Relaxed crystal structures

Ag4(SO4)Te (P213), relaxed in r2SCANh:
{"group": "P2_13", "cell": {"a": 8.749}, "sites": [["Ag", "4a", -0.0088, -0.0088, -0.0088], ["Ag", "12b", 0.0246, 0.1014, 0.2934], ["Te", "4a", 0.6758, 0.6758, 0.6758], ["S", "4a", 0.3722, 0.3722, 0.3722], ["O", "4a", 0.2757, 0.2757, 0.2757], ["O", "12b", 0.0405, 0.5162, 0.7784]]}

Ag31Au(SO4)8Te8 (R3), relaxed in r2SCANh:
{"group": "R3", "cell": {"a": 12.365, "c": 30.278}, "sites": [["Au", "3a", 0, 0, 0.0008], ["Ag", "3a", 0, 0, 0.496], ["Te", "3a", 0, 0, 0.338], ["Te", "3a", 0, 0, 0.8388], ["S", "3a", 0, 0, 0.1857], ["S", "3a", 0, 0, 0.6862], ["O", "3a", 0, 0, 0.1374], ["O", "3a", 0, 0, 0.638], ["Ag", "9b", -0.1737, 0.1542, 0.1679], ["Ag", "9b", -0.1724, 0.154, 0.6674], ["Te", "9b", -0.3823, -0.2638, 0.2207], ["Te", "9b", -0.3808, -0.2643, 0.7207], ["S", "9b", 0.4164, 0.3296, 0.2712], ["S", "9b", 0.4155, 0.3297, 0.7712], ["O", "9b", 0.3519, 0.2009, 0.2873], ["O", "9b", 0.3506, 0.2015, 0.7877], ["Ag", "9b", 0.1171, 0.1566, 0.0699], ["Ag", "9b", 0.115, 0.1544, 0.5702], ["Ag", "9b", 0.2466, 0.0695, 0.3614], ["Ag", "9b", 0.2471, 0.0697, 0.8619], ["Ag", "9b", 0.0183, 0.1626, 0.2715], ["Ag", "9b", 0.0175, 0.1619, 0.772], ["Ag", "9b", -0.3808, -0.3885, 0.297], ["Ag", "9b", -0.381, -0.3874, 0.7973], ["O", "9b", 0.4036, 0.3338, 0.2225], ["O", "9b", 0.4053, 0.3328, 0.7224], ["O", "9b", -0.0522, -0.1289, 0.2032], ["O", "9b", -0.0514, -0.1288, 0.7038], ["O", "9b", 0.039, -0.3638, 0.2917], ["O", "9b", 0.0416, -0.3614, 0.7906], ["O", "9b", -0.06, -0.1746, -0.0516], ["O", "9b", -0.0605, -0.1769, 0.4495]]}

Ag31Cu(SO4)8Te8 (R3), relaxed in r2SCAN:
{"group": "R3", "cell": {"a": 12.337, "c": 30.143}, "sites": [["Cu", "3a", 0, 0, -0.0108], ["Ag", "3a", 0, 0, 0.4956], ["Te", "3a", 0, 0, 0.3401], ["Te", "3a", 0, 0, 0.84], ["S", "3a", 0, 0, 0.1855], ["S", "3a", 0, 0, 0.6865], ["O", "3a", 0, 0, 0.1371], ["O", "3a", 0, 0, 0.6378], ["Ag", "9b", -0.1753, 0.1515, 0.1672], ["Ag", "9b", -0.1751, 0.1515, 0.6672], ["Te", "9b", -0.3801, -0.2577, 0.2202], ["Te", "9b", -0.3782, -0.2601, 0.7199], ["S", "9b", 0.4218, 0.3295, 0.2731], ["S", "9b", 0.4154, 0.3343, 0.7707], ["O", "9b", 0.3518, 0.1998, 0.2887], ["O", "9b", 0.3478, 0.2054, 0.7874], ["Ag", "9b", 0.1113, 0.1507, 0.0618], ["Ag", "9b", 0.1128, 0.1557, 0.5697], ["Ag", "9b", 0.2459, 0.0648, 0.3621], ["Ag", "9b", 0.2503, 0.0675, 0.8615], ["Ag", "9b", 0.0203, 0.1612, 0.2723], ["Ag", "9b", 0.0176, 0.1614, 0.7729], ["Ag", "9b", -0.3817, -0.3847, 0.2963], ["Ag", "9b", -0.3838, -0.3855, 0.7968], ["O", "9b", 0.4153, 0.3353, 0.2237], ["O", "9b", 0.404, 0.3377, 0.7214], ["O", "9b", -0.0517, -0.1296, 0.2038], ["O", "9b", -0.0497, -0.1294, 0.7043], ["O", "9b", 0.0358, -0.3703, 0.2923], ["O", "9b", 0.0462, -0.3657, 0.7903], ["O", "9b", -0.0565, -0.1663, -0.047], ["O", "9b", -0.0623, -0.1773, 0.4484]]}

Ag32Pt(SO4)8Te7 (R3), relaxed in r2SCANh:
{"group": "R3", "cell": {"a": 12.315, "c": 30.305}, "sites": [["Ag", "3a", 0, 0, -0.0044], ["Ag", "3a", 0, 0, 0.497], ["Pt", "3a", 0, 0, 0.3413], ["Te", "3a", 0, 0, 0.8387], ["S", "3a", 0, 0, 0.1859], ["S", "3a", 0, 0, 0.6864], ["O", "3a", 0, 0, 0.1377], ["O", "3a", 0, 0, 0.6381], ["Ag", "9b", -0.1763, 0.152, 0.1681], ["Ag", "9b", -0.1738, 0.157, 0.6675], ["Te", "9b", -0.3779, -0.2588, 0.222], ["Te", "9b", -0.3822, -0.2675, 0.7207], ["S", "9b", 0.4165, 0.3321, 0.2714], ["S", "9b", 0.4182, 0.3285, 0.7713], ["O", "9b", 0.3525, 0.2024, 0.2869], ["O", "9b", 0.3539, 0.2003, 0.7883], ["Ag", "9b", 0.1167, 0.154, 0.0694], ["Ag", "9b", 0.1126, 0.1546, 0.5707], ["Ag", "9b", 0.2444, 0.0727, 0.3598], ["Ag", "9b", 0.2481, 0.0675, 0.8624], ["Ag", "9b", 0.0157, 0.1522, 0.2732], ["Ag", "9b", 0.0167, 0.1624, 0.7721], ["Ag", "9b", -0.3765, -0.3848, 0.2972], ["Ag", "9b", -0.3842, -0.3874, 0.7986], ["O", "9b", 0.4044, 0.3375, 0.2227], ["O", "9b", 0.4086, 0.3298, 0.7224], ["O", "9b", -0.049, -0.129, 0.2035], ["O", "9b", -0.0525, -0.1296, 0.7038], ["O", "9b", 0.0411, -0.3631, 0.2922], ["O", "9b", 0.0395, -0.3617, 0.7898], ["O", "9b", -0.0627, -0.1768, -0.0512], ["O", "9b", -0.0617, -0.1751, 0.4497]]}

Ag31(TeI)(SO4)8Te7 (P1), relaxed in r2SCANh:
{"group": "P1", "cell": {"a": 12.318, "b": 12.41, "c": 12.579, "alpha": 60.86, "beta": 59.9, "gamma": 59.69}, "sites": [["I", "1a", 0.1167, 0.1346, -0.0864], ["Ag", "1a", 0.1031, -0.1065, 0.193], ["Ag", "1a", -0.076, 0.1597, 0.1597], ["Ag", "1a", -0.0346, -0.0168, 0.0107], ["Ag", "1a", 0.5056, 0.4921, 0.4861], ["Ag", "1a", 0.0133, 0.4898, 0.0068], ["Ag", "1a", 0.4913, 0.0152, -0.0115], ["Ag", "1a", 0.0141, -0.0003, 0.4926], ["Ag", "1a", 0.4933, 1.0031, 0.5172], ["Ag", "1a", 0.9885, 0.5183, 0.4964], ["Ag", "1a", 0.5136, 0.4993, 0.9991], ["Ag", "1a", 0.683, 0.6064, 0.4229], ["Ag", "1a", 0.6069, 0.4157, 0.6836], ["Ag", "1a", 0.4117, 0.6817, 0.6127], ["Ag", "1a", 0.6249, 0.1747, 0.28], ["Ag", "1a", 0.1986, 0.3139, 0.5773], ["Ag", "1a", 0.2922, 0.6053, 0.1883], ["Ag", "1a", 0.1003, 0.6973, 0.8016], ["Ag", "1a", 0.6781, 0.7894, 0.114], ["Ag", "1a", 0.7831, 0.1177, 0.6826], ["Ag", "1a", 0.2912, 0.4167, 0.1029], ["Ag", "1a", 0.4242, 0.0973, 0.2933], ["Ag", "1a", 0.1101, 0.2998, 0.408], ["Ag", "1a", 0.7837, 0.9169, 0.6225], ["Ag", "1a", 0.9149, 0.6338, 0.7859], ["Ag", "1a", 0.6107, 0.7839, 0.9219], ["Ag", "1a", 0.9231, 0.2761, 0.6696], ["Ag", "1a", 0.2922, 0.6849, 0.9169], ["Ag", "1a", 0.6793, 0.9023, 0.3109], ["Ag", "1a", 0.4138, 0.7924, 0.1868], ["Ag", "1a", 0.7835, 0.1807, 0.4184], ["Ag", "1a", 0.1826, 0.4407, 0.7657], ["Te", "1a", 0.3512, 0.3354, 0.3216], ["Te", "1a", 0.8268, 0.8547, 0.8462], ["Te", "1a", 0.8352, 0.3372, 0.4785], ["Te", "1a", 0.3296, 0.4891, 0.8402], ["Te", "1a", 0.4822, 0.83, 0.3462], ["Te", "1a", 0.3395, 0.8291, 0.9944], ["Te", "1a", 0.8336, 0.9637, 0.3623], ["Te", "1a", 0.9764, 0.385, 0.782], ["S", "1a", 0.1919, 0.1747, 0.1972], ["S", "1a", 0.6827, 0.6879, 0.6898], ["S", "1a", 0.6796, 0.1961, 0.9374], ["S", "1a", 0.185, 0.9432, 0.6857], ["S", "1a", 0.9393, 0.6784, 0.1885], ["S", "1a", 0.1879, 0.6889, 0.4406], ["S", "1a", 0.7021, 0.4383, 0.1689], ["S", "1a", 0.4439, 0.1951, 0.6781], ["O", "1a", 0.1419, 0.1162, 0.1629], ["O", "1a", 0.639, 0.6372, 0.6402], ["O", "1a", 0.6373, 0.1467, 0.0786], ["O", "1a", 0.1358, 0.087, 0.6442], ["O", "1a", 0.0846, 0.6406, 0.1355], ["O", "1a", 0.1378, 0.648, 0.5821], ["O", "1a", 0.6555, 0.5818, 0.1182], ["O", "1a", 0.5904, 0.1472, 0.6186], ["O", "1a", 0.6215, 0.1572, 0.8884], ["O", "1a", 0.1459, 0.8945, 0.6272], ["O", "1a", 0.8913, 0.6159, 0.154], ["O", "1a", 0.127, 0.652, 0.3921], ["O", "1a", 0.6604, 0.3821, 0.1207], ["O", "1a", 0.3843, 0.1414, 0.6454], ["O", "1a", 0.1608, 0.1259, 0.3402], ["O", "1a", 0.1308, 0.3206, 0.1572], ["O", "1a", 0.3395, 0.1393, 0.1347], ["O", "1a", 0.6536, 0.6257, 0.8316], ["O", "1a", 0.6174, 0.8322, 0.6619], ["O", "1a", 0.8308, 0.6583, 0.6282], ["O", "1a", 0.3331, 0.8907, 0.6462], ["O", "1a", 0.8909, 0.6425, 0.332], ["O", "1a", 0.6383, 0.3419, 0.8879], ["O", "1a", 0.8513, 0.3842, 0.1264], ["O", "1a", 0.4036, 0.1599, 0.8181], ["O", "1a", 0.1551, 0.8336, 0.3864], ["O", "1a", 0.8746, 0.8239, 0.1377], ["O", "1a", 0.8282, 0.1417, 0.8809], ["O", "1a", 0.1294, 0.887, 0.8287], ["O", "1a", 0.3905, 0.3417, 0.6222], ["O", "1a", 0.3353, 0.6256, 0.3897], ["O", "1a", 0.6476, 0.3936, 0.3124]]}

Ag32Po(SO4)8Te7 (R3), relaxed in r2SCANh:
{"group": "R3", "cell": {"a": 12.384, "c": 30.214}, "sites": [["Ag", "3a", 0, 0, -0.0044], ["Ag", "3a", 0, 0, 0.496], ["Po", "3a", 0, 0, 0.3436], ["Te", "3a", 0, 0, 0.8392], ["S", "3a", 0, 0, 0.1864], ["S", "3a", 0, 0, 0.6859], ["O", "3a", 0, 0, 0.138], ["O", "3a", 0, 0, 0.6376], ["Ag", "9b", -0.1723, 0.1545, 0.168], ["Ag", "9b", -0.173, 0.1568, 0.6686], ["Te", "9b", -0.382, -0.264, 0.2206], ["Te", "9b", -0.381, -0.2579, 0.7211], ["S", "9b", 0.4147, 0.329, 0.2711], ["S", "9b", 0.4159, 0.3304, 0.7715], ["O", "9b", 0.3513, 0.2, 0.2867], ["O", "9b", 0.3514, 0.2016, 0.7874], ["Ag", "9b", 0.1122, 0.1548, 0.0705], ["Ag", "9b", 0.1151, 0.1543, 0.57], ["Ag", "9b", 0.2603, 0.0776, 0.3602], ["Ag", "9b", 0.2476, 0.0701, 0.8617], ["Ag", "9b", 0.0174, 0.1611, 0.2724], ["Ag", "9b", 0.0179, 0.1612, 0.7722], ["Ag", "9b", -0.3865, -0.389, 0.2973], ["Ag", "9b", -0.3803, -0.3871, 0.7965], ["O", "9b", 0.4041, 0.3339, 0.2222], ["O", "9b", 0.4043, 0.3348, 0.7226], ["O", "9b", -0.0523, -0.1288, 0.2039], ["O", "9b", -0.053, -0.1289, 0.7035], ["O", "9b", 0.0403, -0.3599, 0.2914], ["O", "9b", 0.0401, -0.363, 0.7919], ["O", "9b", -0.0601, -0.1773, -0.0507], ["O", "9b", -0.0604, -0.1762, 0.4492]]}

Ag31Au(SO4)8Te8 (R3), relaxed in HSEsol:
{"group": "R3", "cell": {"a": 12.28, "c": 30.077}, "sites": [["Au", "3a", 0, 0, 0.0014], ["Ag", "3a", 0, 0, 0.4967], ["Te", "3a", 0, 0, 0.337], ["Te", "3a", 0, 0, 0.8376], ["S", "3a", 0, 0, 0.1854], ["S", "3a", 0, 0, 0.6859], ["O", "3a", 0, 0, 0.137], ["O", "3a", 0, 0, 0.6374], ["Ag", "9b", -0.1726, 0.156, 0.1679], ["Ag", "9b", -0.1715, 0.1556, 0.6674], ["Te", "9b", -0.3838, -0.2669, 0.2211], ["Te", "9b", -0.3827, -0.2672, 0.721], ["S", "9b", 0.4158, 0.3284, 0.2715], ["S", "9b", 0.4148, 0.3282, 0.7715], ["O", "9b", 0.3507, 0.1993, 0.2876], ["O", "9b", 0.3498, 0.1995, 0.7879], ["Ag", "9b", 0.1178, 0.1562, 0.0709], ["Ag", "9b", 0.1161, 0.1542, 0.5709], ["Ag", "9b", 0.2463, 0.0712, 0.3612], ["Ag", "9b", 0.2467, 0.0715, 0.8616], ["Ag", "9b", 0.0173, 0.163, 0.2711], ["Ag", "9b", 0.0168, 0.1624, 0.7715], ["Ag", "9b", -0.3801, -0.3897, 0.2972], ["Ag", "9b", -0.3804, -0.3888, 0.7975], ["O", "9b", 0.4066, 0.3321, 0.2225], ["O", "9b", 0.408, 0.3311, 0.7224], ["O", "9b", -0.056, -0.1296, 0.2029], ["O", "9b", -0.0554, -0.1296, 0.7034], ["O", "9b", 0.0403, -0.3602, 0.2908], ["O", "9b", 0.0425, -0.3575, 0.7899], ["O", "9b", -0.0597, -0.1756, -0.0498], ["O", "9b", -0.0603, -0.1781, 0.4511]]}

Ag31Cu(SO4)8Te8 (P1), relaxed in r2SCANh:
{"group": "P1", "cell": {"a": 12.338, "b": 12.323, "c": 12.404, "alpha": 59.81, "beta": 59.98, "gamma": 59.95}, "sites": [["Cu", "1a", 0.1842, 0.1145, -0.0637], ["Ag", "1a", 0.1027, -0.0839, 0.1898], ["Ag", "1a", -0.087, 0.1827, 0.1161], ["Ag", "1a", 0.013, 0.0066, -0.0195], ["Ag", "1a", 0.494, 0.4936, 0.498], ["Ag", "1a", -0.0117, 0.5042, 0.015], ["Ag", "1a", 0.4929, 0.0162, -0.0074], ["Ag", "1a", 0.0114, -0.0045, 0.496], ["Ag", "1a", 0.5, 0.9913, 0.5115], ["Ag", "1a", 0.9962, 0.5132, 0.4922], ["Ag", "1a", 0.5126, 0.4913, 0.9979], ["Ag", "1a", 0.6849, 0.6097, 0.4137], ["Ag", "1a", 0.6098, 0.4153, 0.6849], ["Ag", "1a", 0.4173, 0.686, 0.6042], ["Ag", "1a", 0.6061, 0.1863, 0.293], ["Ag", "1a", 0.1869, 0.2896, 0.6046], ["Ag", "1a", 0.2903, 0.6172, 0.1799], ["Ag", "1a", 0.1094, 0.6844, 0.7876], ["Ag", "1a", 0.6827, 0.7939, 0.1072], ["Ag", "1a", 0.7932, 0.1057, 0.6881], ["Ag", "1a", 0.2863, 0.4208, 0.1085], ["Ag", "1a", 0.4145, 0.1118, 0.2899], ["Ag", "1a", 0.1107, 0.2893, 0.4123], ["Ag", "1a", 0.787, 0.9159, 0.613], ["Ag", "1a", 0.9176, 0.5978, 0.7939], ["Ag", "1a", 0.6027, 0.7921, 0.9168], ["Ag", "1a", 0.9177, 0.29, 0.6866], ["Ag", "1a", 0.2928, 0.6901, 0.9138], ["Ag", "1a", 0.6858, 0.9187, 0.2847], ["Ag", "1a", 0.4117, 0.7929, 0.1833], ["Ag", "1a", 0.7853, 0.185, 0.4227], ["Ag", "1a", 0.1853, 0.4137, 0.8007], ["Te", "1a", 0.3372, 0.3434, 0.3349], ["Te", "1a", 0.838, 0.8321, 0.84], ["Te", "1a", 0.8391, 0.3379, 0.4868], ["Te", "1a", 0.3405, 0.4887, 0.8377], ["Te", "1a", 0.4841, 0.8408, 0.3354], ["Te", "1a", 0.3284, 0.8541, 0.9815], ["Te", "1a", 0.8326, 0.9846, 0.346], ["Te", "1a", 0.9998, 0.3203, 0.8435], ["S", "1a", 0.1877, 0.1893, 0.1786], ["S", "1a", 0.6856, 0.6811, 0.6905], ["S", "1a", 0.6886, 0.1841, 0.9418], ["S", "1a", 0.187, 0.9422, 0.6814], ["S", "1a", 0.9426, 0.6921, 0.1857], ["S", "1a", 0.1853, 0.6858, 0.4423], ["S", "1a", 0.6848, 0.4424, 0.1882], ["S", "1a", 0.4336, 0.183, 0.6933], ["O", "1a", 0.1445, 0.1413, 0.1244], ["O", "1a", 0.6362, 0.6332, 0.6431], ["O", "1a", 0.6395, 0.1374, 0.0864], ["O", "1a", 0.1394, 0.0877, 0.6297], ["O", "1a", 0.0877, 0.6369, 0.1408], ["O", "1a", 0.1367, 0.636, 0.5867], ["O", "1a", 0.6355, 0.5879, 0.1405], ["O", "1a", 0.5776, 0.1311, 0.6597], ["O", "1a", 0.6272, 0.1507, 0.8902], ["O", "1a", 0.1546, 0.8873, 0.6226], ["O", "1a", 0.8869, 0.6358, 0.1508], ["O", "1a", 0.1252, 0.654, 0.3881], ["O", "1a", 0.6519, 0.3894, 0.128], ["O", "1a", 0.3896, 0.1252, 0.6489], ["O", "1a", 0.1498, 0.1272, 0.3244], ["O", "1a", 0.126, 0.3359, 0.1459], ["O", "1a", 0.3341, 0.1565, 0.1223], ["O", "1a", 0.6494, 0.6241, 0.837], ["O", "1a", 0.6281, 0.8285, 0.6536], ["O", "1a", 0.8327, 0.6432, 0.6331], ["O", "1a", 0.3334, 0.8888, 0.6499], ["O", "1a", 0.8873, 0.658, 0.332], ["O", "1a", 0.6562, 0.3312, 0.8877], ["O", "1a", 0.8314, 0.3901, 0.1548], ["O", "1a", 0.3681, 0.1499, 0.8404], ["O", "1a", 0.1519, 0.8329, 0.3903], ["O", "1a", 0.8967, 0.839, 0.1246], ["O", "1a", 0.8348, 0.1223, 0.8897], ["O", "1a", 0.125, 0.892, 0.8273], ["O", "1a", 0.3851, 0.3302, 0.6327], ["O", "1a", 0.332, 0.6258, 0.3896], ["O", "1a", 0.6247, 0.3886, 0.3344]]}
